Relaxed structures: P63/mmc WSe2(0001) on F-43m BP(111)B

4 cells of WSe2(0001) on 4 of BP(111)B, with [2-1-10] along [10-1]; the film is strained by −3.0% and −3.0% in the plane and +1.9% along its normal. The learned potential PET-MAD placed the film on the substrate, for up to three pairs of terminations. DFT then relaxed up to 6 Å on each side of the interface, with the rest of the substrate held and the rest of the film rigid, and the same atoms of each slab alone.

The strained slab of P63/mmc WSe2(0001) alone (32 Se and 16 W atoms), relaxed in r2SCAN+rVV10:
48
Lattice="6.4021 0 0 -3.201 5.5444 0 0 0 38.4" pbc="T T F"
Se 3.17 0.035 7.415
Se 6.371 0.035 7.415
Se 1.57 2.807 7.415
Se 4.771 2.807 7.415
W -0.031 1.883 9.116
W 3.17 1.883 9.116
W -1.631 4.655 9.116
W 1.57 4.655 9.115
Se 3.171 0.035 10.816
Se 6.371 0.035 10.816
Se 1.57 2.807 10.816
Se 4.771 2.807 10.816
Se 1.576 0.963 14.12
Se 4.777 0.963 14.12
Se -0.025 3.736 14.12
Se 3.176 3.736 14.12
W -0.025 1.888 15.822
W 3.176 1.888 15.822
W -1.626 4.66 15.822
W 1.576 4.66 15.822
Se 1.576 0.964 17.524
Se 4.777 0.964 17.524
Se -0.024 3.736 17.524
Se 3.176 3.736 17.524
Se -0.033 1.888 20.789
Se 3.168 1.888 20.789
Se -1.633 4.66 20.789
Se 1.568 4.66 20.789
W 1.568 0.964 22.491
W 4.769 0.964 22.491
W -0.033 3.736 22.491
W 3.168 3.736 22.491
Se -0.032 1.888 24.192
Se 3.169 1.888 24.192
Se -1.633 4.66 24.192
Se 1.568 4.66 24.192
Se 1.571 0.951 27.525
Se 4.772 0.951 27.525
Se -0.03 3.723 27.525
Se 3.171 3.723 27.525
W -0.03 1.877 29.224
W 3.171 1.877 29.224
W -1.63 4.649 29.224
W 1.571 4.649 29.224
Se 1.574 0.952 30.928
Se 4.775 0.952 30.928
Se -0.026 3.725 30.928
Se 3.175 3.725 30.928

The interface (36 B, 36 P, 32 Se and 16 W atoms), relaxed in r2SCAN+rVV10:
120
Lattice="6.4021 0 0 -3.201 5.5444 0 0 0 60.48" pbc="T T F"
B 0.001 0.061 6.523
B -1.555 2.751 6.522
B 1.553 2.755 6.522
P 1.666 0.895 6.701
P 4.736 0.891 6.702
P -0.001 3.779 6.698
P 3.201 3.703 6.753
B 1.612 0.921 8.741
B 4.798 0.921 8.742
B 0.004 3.706 8.74
B 3.204 3.699 8.794
P 0.004 1.849 9.386
P 3.204 1.844 9.402
P -1.592 4.624 9.401
P 1.598 4.625 9.402
B 0 1.848 11.359
B 3.201 1.848 11.359
B -1.601 4.62 11.359
B 1.601 4.62 11.359
P 0 0 12.012
P 3.201 0 12.012
P -1.601 2.772 12.012
P 1.601 2.772 12.012
B 0 0 13.973
B 3.201 0 13.973
B -1.6 2.772 13.973
B 1.601 2.772 13.973
P 1.601 0.924 14.626
P 4.802 0.924 14.626
P 0 3.696 14.626
P 3.201 3.696 14.626
B 1.601 0.924 16.586
B 4.802 0.924 16.586
B 0 3.696 16.586
B 3.201 3.696 16.586
P 0 1.848 17.24
P 3.201 1.848 17.24
P -1.601 4.62 17.24
P 1.601 4.62 17.24
B 0 1.848 19.2
B 3.201 1.848 19.2
B -1.601 4.62 19.2
B 1.601 4.62 19.2
P 0 0 19.853
P 3.201 0 19.853
P -1.6 2.772 19.853
P 1.601 2.772 19.853
B 0 0 21.814
B 3.201 0 21.814
B -1.601 2.772 21.814
B 1.601 2.772 21.814
P 1.601 0.924 22.467
P 4.802 0.924 22.467
P 0 3.696 22.467
P 3.201 3.696 22.467
B 1.601 0.923 24.427
B 4.802 0.923 24.443
B 0 3.695 24.427
B 3.201 3.695 24.427
P 0.004 1.85 25.084
P 3.197 1.85 25.085
P -1.6 4.619 25.072
P 1.601 4.614 25.084
B -1.6 4.619 27.039
B -0.013 1.839 27.06
B 3.215 1.838 27.061
B 1.601 4.635 27.061
P -1.6 2.783 27.68
P 1.6 2.771 27.676
P -3.19 5.537 27.68
P -0.011 5.537 27.681
B 1.598 2.772 29.659
Se 4.797 0.925 30.227
Se 1.596 0.833 30.343
Se -0.085 3.744 30.335
Se 3.277 3.744 30.342
W 3.332 0.073 32.112
W 6.264 0.078 32.113
W 4.801 2.621 32.112
W 1.594 2.776 32.144
Se 1.597 0.912 33.781
Se -0.016 3.704 33.786
Se 3.208 3.704 33.782
Se 4.795 0.927 33.959
Se 3.198 0 37.133
Se 6.399 0 37.133
Se 1.598 2.772 37.133
Se 4.799 2.772 37.133
W 1.598 0.924 38.835
W 4.799 0.924 38.835
W -0.003 3.696 38.835
W 3.198 3.696 38.835
Se 3.199 0 40.537
Se 6.4 0 40.537
Se 1.598 2.772 40.537
Se 4.799 2.772 40.537
Se 1.59 0.924 43.802
Se 4.791 0.924 43.802
Se -0.011 3.697 43.802
Se 3.19 3.697 43.802
W 3.19 0.001 45.504
W 6.391 0.001 45.504
W 1.59 2.773 45.504
W 4.791 2.773 45.504
Se 1.59 0.924 47.205
Se 4.791 0.924 47.205
Se -0.01 3.697 47.205
Se 3.191 3.697 47.205
Se 1.593 2.76 50.538
Se 4.794 2.76 50.538
Se -0.008 5.532 50.538
Se 3.193 5.532 50.538
W 1.593 0.913 52.237
W 4.794 0.913 52.237
W -0.007 3.685 52.237
W 3.194 3.685 52.237
Se 1.597 2.761 53.941
Se 4.798 2.761 53.941
Se -0.004 5.533 53.941
Se 3.197 5.533 53.941
